Relaxed structures: amorphous Si12S59Se29

A learned potential made each cell by melting and quenching, and DFT then relaxed it at 0 K.

A cell of the glass, with its volume free (59 S, 29 Se and 12 Si atoms), relaxed in r2SCAN+rVV10:
100
Lattice="14.189 0 0 0 14.189 0 0 0 14.189" pbc="T T T"
Si 3.823 4.815 0.024
S 5.384 11.45 0.332
S 2.371 2.151 0.684
S 7.661 9.24 0.745
Se 13.753 11.123 0.701
S 7.524 0.387 0.952
S 9.273 1.433 1.187
S 9.16 5.56 1.268
S 11.401 8.241 1.292
S 13.879 13.243 1.347
Si 13.34 7.385 1.53
S 6.401 7.686 1.492
S 6.098 1.505 1.893
S 12.776 5.359 1.89
S 4.595 4.838 2.04
Si 10.914 6.359 2.158
Se 12.781 1.699 2.489
S 3.45 6.32 2.841
S 10.515 12.817 2.849
Si 12.502 13.642 2.919
S 0.244 8.398 3.073
S 3.62 13.124 3.087
Si 8.476 5.914 3.253
S 7.078 7.559 3.402
S 1.724 5.269 3.517
S 7.514 4.099 3.841
S 6.401 1.08 3.907
S 10.309 6.42 4.218
Se 7.397 11.722 4.181
S 5.599 10.428 4.341
Si 4.448 0.357 4.429
S 12.536 2.725 4.461
S 11.167 9.836 4.509
Se 3.439 2.363 4.611
S 10.565 3.094 4.617
Se 0.743 6.824 4.622
Si 11.158 11.957 4.707
Si 4.064 11.858 4.769
S 13.062 12.905 4.845
Se 1.224 1.692 5.02
S 2.521 10.475 5.332
Se 9.794 1.264 5.646
S 7.718 4.093 5.902
Se 4.387 7.668 5.997
S 12.394 9.254 6.067
Si 8.233 11.107 6.225
S 4.538 13.361 6.203
Se 8.344 8.819 6.381
S 4.787 5.589 6.512
S 9.977 12.346 6.462
S 6.867 5.751 6.654
S 1.414 11.498 6.791
S 0.871 2.325 7.113
Se 9.707 1.932 7.86
S 12.989 5.591 7.865
S 6.991 11.483 7.916
S 1.772 5.928 7.985
S 4.814 8.647 7.951
Si 6.847 9.34 8.024
Se 11.43 9.417 8.082
Se 12.779 14.175 8.065
S 0.098 7.168 8.185
Se 7.327 1.993 8.346
Se 0.941 0.564 8.374
S 2.364 11.55 8.542
Se 9.106 5.722 9.215
S 12.867 10.649 9.198
Se 13.434 4.403 9.629
S 1.585 4.759 9.595
Se 1.726 9.634 9.636
Se 12.206 12.719 9.745
S 7.422 8.858 10.027
S 5.424 5.772 10.076
Si 7.338 6.728 10.332
Se 9.056 13.93 10.455
Se 7.811 1.776 10.606
S 10.331 5.113 10.982
S 3.331 9.345 11.049
Se 0.105 1.707 11.351
S 12.551 7.608 11.396
Se 8.077 12.294 11.789
S 10.81 6.749 12.103
Si 5.495 5.66 12.201
S 14.07 6.581 12.265
Se 1.285 14.163 12.431
S 11.151 1.453 12.458
Se 7.553 6.537 12.579
Se 2.613 10.448 12.86
S 12.794 11.312 12.893
Se 12.982 2.679 13.015
S 10.92 10.555 12.989
S 4.166 12.029 13.038
S 5.25 3.713 13.061
S 3.909 6.684 13.213
S 3.009 1.086 13.277
Se 9.573 2.552 13.45
S 6.504 9.952 13.491
Se 9.477 12.128 13.657
Se 0.629 7.748 14.028
S 1.832 4.05 14.165

A cell of the glass, with its volume free (59 S, 29 Se and 12 Si atoms), relaxed in r2SCAN+rVV10:
100
Lattice="14.1408 0 0 0 14.1408 0 0 0 14.1408" pbc="T T T"
Se 4.499 0.832 0.319
S 0.461 9.24 0.387
S 2.745 11.915 0.609
S 9.848 4.722 0.667
S 13.256 12.407 0.982
Se 7.746 0.427 1.14
S 7.029 7.122 1.204
S 0.933 0.897 1.337
Si 0.865 11.181 1.288
S 11.699 1.537 1.415
S 11.988 10.856 1.458
S 6.949 12.445 1.623
Si 7.067 5.092 1.838
Si 2.956 1.14 1.965
S 10.834 0.016 2.44
Se 9.994 8.164 2.388
S 8.98 4.411 2.515
S 8.514 11.559 2.465
Si 3.124 11.882 2.732
S 13.498 4.009 2.836
S 7.835 8.121 2.83
S 8.957 0.761 2.9
Si 0.683 2.338 2.907
S 2.693 3.058 2.88
S 3.832 8.567 3.089
S 5.643 4.913 3.424
Se 4.865 10.515 3.366
S 1.224 11.183 3.39
Se 0.36 7.657 3.452
Se 3.712 13.895 3.641
Se 5.88 2.76 3.963
Se 10.993 6.701 4.002
S 1.835 6.445 4.609
S 14.11 1.4 4.689
Si 12.964 3.198 4.737
Se 8.305 12.004 4.67
Se 12.668 8.11 4.848
S 10.843 2.944 4.949
Si 3.148 8.083 5.051
S 7.972 9.977 5.471
S 6.885 2.705 5.925
S 2.328 9.708 6.169
Se 3.298 3.415 6.268
S 13.61 4.514 6.273
S 4.697 7.507 6.417
Se 9.785 9.478 6.637
S 10.941 2.421 6.965
Si 5.22 2.748 7.308
Se 8.724 5.414 7.508
S 10.869 6.022 7.468
Si 3.908 9.172 7.505
S 13.845 11.669 7.538
Si 11.971 4.2 7.598
S 5.342 10.707 7.889
S 1.232 6.717 8.056
S 2.251 3.604 8.25
S 4.969 0.901 8.386
S 13.397 13.476 8.389
S 12.686 10.26 8.459
S 9.026 9.796 8.678
S 5.788 4.006 8.941
S 2.612 5.473 8.955
Se 9 11.988 9.028
S 7.863 6.665 9.056
Se 8.486 1.283 9.339
S 12.826 3.759 9.51
Se 13.751 7.231 9.517
S 3.31 8.804 9.526
S 13.866 9.382 9.935
Si 4.83 10.246 9.913
Si 5.441 2.2 10.016
Se 0.713 13.802 10.04
Se 10.533 1.449 10.397
S 11.044 3.638 10.542
S 10.539 12.27 10.606
S 8.07 5.654 10.864
Se 6.678 9.456 11.047
S 7.092 1.464 11.124
S 4.003 11.858 11.079
Se 3.817 2.871 11.455
S 11.297 7.01 11.584
S 5.773 12.396 12.045
Se 13.842 13.195 12.043
Se 9.131 7.101 12.106
S 9.6 12.389 12.412
Se 3.147 0.916 12.537
Se 0.945 4.411 12.468
S 13.069 1.176 12.562
S 3.629 6.377 12.705
S 1.616 9.297 12.83
S 6.275 10.648 12.906
S 9.495 10.489 13.212
Se 12.452 6.662 13.435
Se 3.564 8.462 13.432
S 11.307 1.165 13.523
S 13.183 4.575 13.517
Se 8.774 3.284 13.555
Se 11.565 9.881 13.638
S 2.546 5.113 13.883
Se 6.526 4.034 14.011

A cell of the glass, with its volume free (59 S, 29 Se and 12 Si atoms), relaxed in r2SCAN+rVV10:
100
Lattice="14.2018 0 0 0 14.2018 0 0 0 14.2018" pbc="T T T"
S 12.143 13.323 0.11
S 3.922 1.131 0.487
Se 13.119 4.358 0.581
S 13.217 6.506 0.56
S 4.974 11.147 0.647
Si 14.158 13.528 0.744
S 10.947 3.823 0.767
S 6.074 7.777 0.806
S 0.443 1.395 0.993
S 8.24 10.199 1.092
S 3.155 10.506 1.425
Si 6.216 9.709 1.648
Se 7.844 2.234 1.842
Se 11.869 10.408 2.086
S 3.607 0.026 2.241
Se 9.441 0.561 2.419
S 7.471 5.551 2.646
Se 4.046 4.425 2.71
S 0.335 12.772 2.706
Se 14.085 10.593 2.762
Se 5.544 13.342 2.83
Si 8.093 3.729 3.537
S 5.811 9.78 3.742
Se 4.255 8.206 3.911
Si 5.8 5.191 3.958
S 10.106 3.705 4.248
S 11.669 13.283 4.213
Si 10.308 1.596 4.269
S 12.351 1.041 4.431
Se 8.672 11.69 4.391
S 6.145 0.393 4.516
Se 2.562 4.214 4.561
S 1.806 0.799 4.781
S 10.962 7.378 4.835
S 6.697 3.659 5.163
S 5.229 6.774 5.282
S 11.435 9.316 5.362
Si 10.004 13.096 5.6
Se 3.214 2.298 5.683
Si 9.619 10.322 5.954
S 9.368 0.851 6.072
S 5.116 13.627 6.09
S 1.311 11.856 6.183
Se 0.716 13.954 6.385
S 8.278 8.828 6.649
Se 13.518 3.776 6.674
Se 10.827 6.223 6.724
S 6.576 10.008 7.012
S 10.346 11.836 7.295
S 12.881 5.821 7.377
Se 2.996 11.383 7.538
Se 2.077 7.954 7.593
Se 6.423 13.517 7.802
S 2.325 5.744 7.874
S 7.016 6.087 7.923
S 5.486 4.679 8.139
S 13.115 9.103 8.347
Se 0.467 2.905 8.535
Se 9.235 3.652 8.481
S 5.825 1.41 8.597
S 6.328 9.98 8.999
S 3.863 5.355 9.2
S 0.8 8.625 9.236
S 5.159 8.198 9.311
S 13.771 1.062 9.361
Si 8.295 5.444 9.539
S 10.13 0.108 9.557
Se 1.975 11.854 9.613
S 11.105 3.469 9.653
S 9.813 6.849 10.095
Se 12.018 9.578 10.135
S 6.978 1.898 10.153
S 3.666 8.739 10.513
S 3.298 13.374 10.476
Si 10.948 1.669 10.764
Se 12.498 11.85 10.809
Se 10.338 12.71 11.083
S 13.015 1.405 11.256
S 1.478 5.332 11.392
S 7.27 5.323 11.401
Se 13.434 5.484 11.454
S 6.281 12.284 11.457
Si 8.548 7.009 11.804
Se 2.263 2.09 11.914
Se 7.613 9.081 11.879
S 4.299 12.247 11.906
Se 5.975 1.342 12.076
S 4.379 8.064 12.404
S 9.83 1.782 12.591
S 12.989 7.159 12.729
S 7.067 13.751 12.691
S 2.178 4.159 12.859
S 10.077 3.771 13.145
S 2.656 7.778 13.403
S 1.362 13.053 13.402
Si 2.005 0.85 13.817
S 9.332 6.97 13.809
Se 1.964 9.813 13.919
Se 12.144 11.102 14.041
Si 7.862 8.503 14.055

A cell of the glass, with its volume free (59 S, 29 Se and 12 Si atoms), relaxed in r2SCAN+rVV10:
100
Lattice="14.0889 0 0 0 14.0889 0 0 0 14.0889" pbc="T T T"
S 3.099 9.465 0.02
S 1.542 12.507 0.093
S 0.505 0.133 0.384
S 3.765 2.975 0.394
Se 0.174 4.816 0.534
S 8.385 7.263 0.844
S 7.344 10.868 0.777
Si 7.292 5.414 0.89
Se 11.894 2.33 1.069
Si 13.159 6.723 1.173
Se 2.431 7.86 1.363
Se 10.572 10.554 1.368
S 8.81 12.007 1.536
Se 3.274 12.732 1.482
Se 5.18 5.984 1.706
S 0.301 8.39 1.773
S 8.289 4.187 2.31
S 6.346 9.843 2.294
Si 7.49 8.061 2.612
S 12.069 11.403 2.633
S 7.002 0.879 2.682
Se 6.439 2.97 2.71
S 11.933 6.292 2.888
S 10.868 2.178 2.997
Se 2.692 11.264 3.219
S 6.106 6.825 3.616
Se 3.644 1.117 3.864
S 9.22 8.278 3.872
S 2.72 4.487 3.954
Se 11.808 0.57 4.194
S 13.307 5.649 4.305
Se 1.847 2.502 4.405
S 1.097 12.301 4.366
S 7.706 0.466 4.621
Se 1.552 8.154 4.685
Se 11.868 10.384 4.66
Se 8.371 11.349 5.209
S 4.038 4.876 5.454
S 13.74 7.239 5.474
S 6.184 11.754 5.628
Se 8.381 9.069 5.747
S 4.619 0.575 5.812
S 6.427 1.497 5.868
S 12.676 1.669 5.941
S 1.878 13.198 6.027
S 9.333 3.135 6.075
Se 12.522 12.066 6.118
Se 3.023 7.974 6.524
S 5.409 10.306 6.589
S 2.996 5.805 6.946
Si 10.853 1.933 6.989
S 9.711 0.093 7.146
S 9.56 6.289 7.502
Se 2.184 11.69 7.622
S 10.908 12.575 7.567
Si 9.531 4.189 7.916
S 0.787 2.107 8.623
S 6.187 7.181 8.624
S 11.214 3.133 8.716
S 11.372 9.195 8.685
Se 0.358 7.474 8.797
S 8.302 10.567 8.782
Se 4.11 3.306 8.972
Si 8.083 6.269 9.049
Se 0.27 11.802 8.983
S 7.937 4.171 9.329
S 5.146 0.009 9.469
S 13.765 0.95 9.859
Se 1.991 3.501 9.918
Si 10.157 10.412 9.945
Si 12.596 8.031 10.037
S 5.392 1.946 10.131
S 6.774 10.381 10.154
Si 6.68 8.261 10.4
Se 11.168 12.413 10.436
S 11.494 6.278 10.508
S 0.742 13.378 10.453
S 2.824 9.752 10.599
Si 1.2 8.341 10.698
S 8.573 7.391 10.803
S 4.128 13.121 10.877
S 13.527 9.155 11.586
Se 7.689 12.988 11.635
S 8.36 1.024 11.891
S 2.143 6.859 11.927
S 9.983 9.866 12.001
Si 3.444 8.501 12.216
Se 5.64 8.005 12.399
S 13.561 4.794 12.513
Si 11.558 5.626 12.59
S 10.945 11.645 12.582
Se 5.628 12.858 12.638
S 9.992 4.411 12.929
S 1.223 1.434 12.977
Se 6.884 4.397 12.981
S 3.236 1.446 13.212
Se 4.494 4.611 13.183
S 8.845 1.161 13.835
S 11.734 7.373 13.865
Se 10.961 0.461 14.07

A cell of the glass, with its volume free (59 S, 29 Se and 12 Si atoms), relaxed in r2SCAN+rVV10:
100
Lattice="14.2221 0 0 0 14.2221 0 0 0 14.2221" pbc="T T T"
S 13.464 6.21 0.102
Se 4.971 9.581 0.171
Si 0.627 4.583 0.272
S 1.268 9.107 0.326
S 7.753 8.231 0.412
S 2.45 0.866 0.487
S 5.311 11.741 0.832
Se 12.135 12.794 1.082
Si 9.526 3.624 1.391
S 7.553 4.451 1.431
Se 9.376 1.373 1.532
S 9.425 7.7 1.594
S 0.308 3.373 1.995
S 4.751 6.644 2.266
Se 12.408 9.51 2.357
Se 5.147 0.689 2.697
S 10.676 4.08 3.133
S 9.057 12.354 3.117
S 2.524 12.778 3.229
S 0.12 10.071 3.328
Si 10.56 1.955 3.379
S 12.397 0.868 3.489
S 1.375 6.441 3.588
Si 8.554 7.839 3.566
Si 1.23 4.299 3.674
Se 11.802 7.709 3.739
S 6.826 9.106 3.703
Se 3.663 10.933 3.691
S 3.309 3.836 3.829
Si 3.443 5.957 3.794
S 3.412 0.194 4.029
Si 5.904 7.187 3.972
S 6.808 0.417 4.09
S 7.285 12.626 4.112
S 7.663 6.051 4.334
S 10.499 12.14 4.596
S 10.087 8.576 4.84
Si 11.279 14.091 5.015
S 14.044 10.686 5.215
S 9.737 1.331 5.261
S 0.083 3.509 5.28
Se 0.101 12.919 5.361
S 4.435 6.848 5.48
S 3.064 10.392 5.753
Se 12.575 13.554 6.814
Se 1.248 4.586 6.855
S 10.081 5.074 6.885
S 4.718 10.56 6.934
Se 0.188 6.635 6.97
S 5.727 13.679 7.2
Se 10.954 6.857 7.896
S 7.631 13.303 7.894
Se 11.626 2.355 8.033
S 4.548 12.257 8.094
S 9.871 3.634 8.305
Se 0.86 11.347 8.448
Se 4.057 2.6 8.452
S 12.92 6.283 8.611
S 9.953 10.092 8.627
S 1.141 0.663 8.704
Se 6.103 8.327 8.747
S 13.919 9.465 8.757
S 8.111 0.408 9.366
S 3.051 5.942 9.384
S 8.011 7.367 9.442
S 3.018 0.925 9.464
S 11.085 11.468 9.701
Se 13.157 3.042 9.758
Se 4.43 4.344 9.999
S 13.988 1.052 10.188
Si 8.828 9.195 10.214
Si 12.692 10.199 10.352
Se 1.185 5.706 10.548
Se 1.758 11.466 10.582
S 5.583 9.198 10.68
S 7.224 10.439 11
Se 6.86 13.996 11.12
S 11.908 8.37 11.211
S 5.616 1.557 11.531
S 1.016 7.653 11.575
Se 10.787 14.194 11.599
Se 13.874 11.628 11.729
S 10.075 8.987 11.942
S 9.038 3.657 12.563
S 6.066 5.756 12.908
Se 9.437 12.768 12.905
S 0.388 3.104 12.961
S 7.689 7.1 12.961
S 11.778 1.187 13.138
Se 2.502 2.44 13.183
Se 3.013 9.671 13.217
S 4.728 12.818 13.464
Se 5.965 2.141 13.648
Si 7.191 4.081 13.602
Si 1.035 7.181 13.667
Se 11.138 11.336 13.728
Se 2.531 13.154 13.656
S 10.449 4.452 13.869
S 13.212 0.013 14.005
S 2.445 5.669 14.2

A cell of the glass, with its volume free (59 S, 29 Se and 12 Si atoms), relaxed in r2SCAN+rVV10:
100
Lattice="14.4131 0 0 0 14.4131 0 0 0 14.4131" pbc="T T T"
S 4.672 6.51 0.06
S 8.579 11.122 0.177
Si 12.555 6.884 0.506
Se 5.039 8.674 0.622
S 8.751 2.464 0.829
S 6.972 1.494 0.997
S 11.503 5.126 1.107
Se 8.168 6.138 1.146
S 2.617 3.418 1.305
S 3.775 12.388 1.324
S 12.792 10.676 1.373
S 5.564 11.473 1.373
Se 0.188 9.306 1.519
Se 9.795 12.301 1.654
Se 13.444 12.684 1.806
S 13.397 7.644 2.314
S 12.34 2.044 2.472
S 1.238 4.162 2.694
Se 7.095 0.125 2.758
S 5.492 8.42 2.783
S 14.046 1.104 3.033
S 9.773 11.098 3.464
S 3.779 8.782 3.825
Se 8.062 3.923 3.917
Se 10.761 1.772 3.994
S 6.408 5.337 4.016
S 8.386 8.125 4.148
Se 0.857 2.582 4.16
S 10.24 7.303 4.307
S 6.116 1.23 4.401
Se 3.871 10.805 4.715
Se 8.063 11.74 4.821
S 1.642 6.835 5.241
S 7.565 2.303 5.368
Se 2.836 4.904 5.415
Se 7.027 6.933 5.438
S 11.259 3.295 5.535
S 14.144 6.423 5.542
S 11.149 8.341 5.832
S 12.14 0.013 6.26
Se 9.055 12.521 6.733
Se 4.057 13.911 6.703
Se 4.988 10.558 6.786
Si 12.206 2.032 6.979
Se 3.715 1.723 7.346
S 5.622 4.948 7.269
S 14.181 2.662 7.523
S 3.545 4.829 7.484
S 1.556 11.316 7.544
S 10.582 7.489 7.589
Se 13.875 6.641 7.813
S 11.856 5.864 7.872
S 9.204 10.636 8.002
Se 12.983 13.522 8.103
Si 3.22 10.166 8.241
Se 2.479 13.153 8.342
S 2.77 8.098 8.448
S 5.37 2.077 8.802
S 12.592 10.028 8.822
S 11.27 2.28 8.894
Se 6.412 8.123 8.983
Si 6.158 5.869 9.135
Si 10.824 11.155 9.299
S 11.208 13.265 9.412
Si 13.297 2.609 9.465
S 7.964 4.841 9.663
Si 4.334 7.784 9.899
S 13.933 10.836 10.205
S 7.578 13.768 10.246
Se 3.982 10.984 10.266
S 4.478 5.726 10.444
S 13.576 4.367 10.623
S 14.178 1.194 10.821
Se 4.883 1.461 10.831
S 5.642 13.769 10.898
S 10.007 10.516 11.183
Si 8.035 5.299 11.743
Se 3.856 9.05 11.693
S 8.911 13.725 11.775
Si 0.163 2.983 11.901
Se 9.729 1.401 12.069
Se 13.244 10.071 12.146
S 2.225 3.48 12.212
S 7.468 7.279 12.303
S 10.025 4.894 12.408
S 11.445 11.298 12.467
Se 2.251 12.863 12.736
S 6.613 4.174 12.874
S 14.012 6.723 13.354
S 1.127 0.005 13.837
S 13.897 3.123 13.92
Si 6.636 6.067 13.87
S 10.963 7.931 13.95
Si 1.392 4.045 14.09
Se 6.842 12.298 14.072
Se 13.474 13.755 14.088
S 10.101 1.3 14.227
Si 10.032 6.021 14.254
S 1.294 6.172 14.397
S 2.566 11.408 14.369
